Relaxed structures: Sc3Zr2N4

In Sc3Zr2N4, every Zr atom was replaced by Ti, Sn or Hf. Each began in the structure of Sc3Zr2N4, and the atoms and the lattice relaxed within its symmetry.

Sc3Zr2N4 (R-3m), relaxed in PBEsol (our DFT code):
{"group": "R-3m", "cell": {"a": 3.194, "c": 39.329}, "sites": [["N", "6c", 0, 0, 0.1003], ["N", "6c", 0, 0, 0.3007], ["Sc", "3a", 0, 0, 0], ["Sc", "6c", 0, 0, 0.2032], ["Zr", "6c", 0, 0, 0.3998]]}

Sc3Zr2N4 (R-3m), relaxed in N12 (VASP):
{"group": "R-3m", "cell": {"a": 3.184, "c": 39.236}, "sites": [["N", "6c", 0, 0, 0.1002], ["N", "6c", 0, 0, 0.3009], ["Sc", "3a", 0, 0, 0], ["Sc", "6c", 0, 0, 0.2032], ["Zr", "6c", 0, 0, 0.3998]]}

Sc3Zr2N4 (R-3m), relaxed in r2SCAN+SOC (our DFT code):
{"group": "R-3m", "cell": {"a": 3.219, "c": 39.641}, "sites": [["N", "6c", 0, 0, 0.1], ["N", "6c", 0, 0, 0.3007], ["Sc", "3a", 0, 0, 0], ["Sc", "6c", 0, 0, 0.2033], ["Zr", "6c", 0, 0, 0.3998]]}

Sc3Zr2N4 (R-3m), relaxed in HSE06 (our DFT code):
{"group": "R-3m", "cell": {"a": 3.206, "c": 39.556}, "sites": [["N", "6c", 0, 0, 0.1001], ["N", "6c", 0, 0, 0.3008], ["Sc", "3a", 0, 0, 0], ["Sc", "6c", 0, 0, 0.2036], ["Zr", "6c", 0, 0, 0.3999]]}

Sc3Ti2N4 (R-3m), relaxed in PBEsol (our DFT code):
{"group": "R-3m", "cell": {"a": 3.076, "c": 38.059}, "sites": [["N", "6c", 0, 0, 0.0971], ["N", "6c", 0, 0, 0.299], ["Sc", "3a", 0, 0, 0], ["Sc", "6c", 0, 0, 0.2045], ["Ti", "6c", 0, 0, 0.3992]]}

Sc3Ti2N4 (R-3m), relaxed in N12 (VASP):
{"group": "R-3m", "cell": {"a": 3.067, "c": 37.92}, "sites": [["N", "6c", 0, 0, 0.097], ["N", "6c", 0, 0, 0.2991], ["Sc", "3a", 0, 0, 0], ["Sc", "6c", 0, 0, 0.2046], ["Ti", "6c", 0, 0, 0.3991]]}

Sc3Ti2N4 (R-3m), relaxed in HSE06 (our DFT code):
{"group": "R-3m", "cell": {"a": 3.087, "c": 38.186}, "sites": [["N", "6c", 0, 0, 0.0968], ["N", "6c", 0, 0, 0.2991], ["Sc", "3a", 0, 0, 0], ["Sc", "6c", 0, 0, 0.2047], ["Ti", "6c", 0, 0, 0.3993]]}

Sc3Sn2N4 (R-3m), unstable to distortion according to a learned potential, relaxed in PBEsol (our DFT code):
{"group": "R-3m", "cell": {"a": 3.447, "c": 41.545}, "sites": [["N", "6c", 0, 0, 0.1416], ["N", "6c", 0, 0, 0.3056], ["Sc", "3a", 0, 0, 0], ["Sc", "6c", 0, 0, 0.1941], ["Sn", "6c", 0, 0, 0.3969]]}

Sc3Sn2N4 (R-3m), unstable to distortion according to a learned potential, relaxed in N12 (VASP):
{"group": "R-3m", "cell": {"a": 3.436, "c": 41.537}, "sites": [["N", "6c", 0, 0, 0.1415], ["N", "6c", 0, 0, 0.3059], ["Sc", "3a", 0, 0, 0], ["Sc", "6c", 0, 0, 0.194], ["Sn", "6c", 0, 0, 0.3969]]}

Sc3Sn2N4 (R-3m), unstable to distortion according to a learned potential, relaxed in HSE06 (our DFT code):
{"group": "R-3m", "cell": {"a": 3.447, "c": 44.494}, "sites": [["N", "6c", 0, 0, 0.1422], ["N", "6c", 0, 0, 0.3068], ["Sc", "3a", 0, 0, 0], ["Sc", "6c", 0, 0, 0.1923], ["Sn", "6c", 0, 0, 0.3933]]}

Sc3Hf2N4 (R-3m), relaxed in PBEsol (our DFT code):
{"group": "R-3m", "cell": {"a": 3.177, "c": 39.103}, "sites": [["Hf", "6c", 0, 0, 0.3998], ["N", "6c", 0, 0, 0.0992], ["N", "6c", 0, 0, 0.3002], ["Sc", "3a", 0, 0, 0], ["Sc", "6c", 0, 0, 0.2031]]}

Sc3Hf2N4 (R-3m), relaxed in N12 (VASP):
{"group": "R-3m", "cell": {"a": 3.16, "c": 38.944}, "sites": [["Hf", "6c", 0, 0, 0.3997], ["N", "6c", 0, 0, 0.0988], ["N", "6c", 0, 0, 0.3002], ["Sc", "3a", 0, 0, 0], ["Sc", "6c", 0, 0, 0.2032]]}

Sc3Hf2N4 (R-3m), relaxed in r2SCAN+SOC (our DFT code):
{"group": "R-3m", "cell": {"a": 3.197, "c": 39.369}, "sites": [["Hf", "6c", 0, 0, 0.3998], ["N", "6c", 0, 0, 0.0987], ["N", "6c", 0, 0, 0.3001], ["Sc", "3a", 0, 0, 0], ["Sc", "6c", 0, 0, 0.2031]]}

Sc3Hf2N4 (R-3m), relaxed in HSE06 (our DFT code):
{"group": "R-3m", "cell": {"a": 3.193, "c": 39.329}, "sites": [["Hf", "6c", 0, 0, 0.3999], ["N", "6c", 0, 0, 0.0991], ["N", "6c", 0, 0, 0.3004], ["Sc", "3a", 0, 0, 0], ["Sc", "6c", 0, 0, 0.2034]]}

Sc3Ti2N4 (R-3m), held on the lattice of Sc3Zr2N4, relaxed in r2SCAN (our DFT code):
{"group": "R-3m", "cell": {"a": 3.219, "c": 39.64}, "sites": [["N", "6c", 0, 0, 0.0952], ["N", "6c", 0, 0, 0.2998], ["Sc", "3a", 0, 0, 0], ["Sc", "6c", 0, 0, 0.208], ["Ti", "6c", 0, 0, 0.3977]]}

Sc3Ti2N4 (R-3m), held on the lattice of Sc3Zr2N4, relaxed in PBEsol (our DFT code):
{"group": "R-3m", "cell": {"a": 3.194, "c": 39.329}, "sites": [["N", "6c", 0, 0, 0.0952], ["N", "6c", 0, 0, 0.2998], ["Sc", "3a", 0, 0, 0], ["Sc", "6c", 0, 0, 0.2081], ["Ti", "6c", 0, 0, 0.3976]]}

Sc3Ti2N4 (R-3m), held on the lattice of Sc3Zr2N4, relaxed in N12 (VASP):
{"group": "R-3m", "cell": {"a": 3.184, "c": 39.235}, "sites": [["N", "6c", 0, 0, 0.0953], ["N", "6c", 0, 0, 0.2998], ["Sc", "3a", 0, 0, 0], ["Sc", "6c", 0, 0, 0.208], ["Ti", "6c", 0, 0, 0.3976]]}

Sc3Ti2N4 (R-3m), held on the lattice of Sc3Zr2N4, relaxed in HSE06 (our DFT code):
{"group": "R-3m", "cell": {"a": 3.206, "c": 39.553}, "sites": [["N", "6c", 0, 0, 0.095], ["N", "6c", 0, 0, 0.2998], ["Sc", "3a", 0, 0, 0], ["Sc", "6c", 0, 0, 0.2081], ["Ti", "6c", 0, 0, 0.398]]}
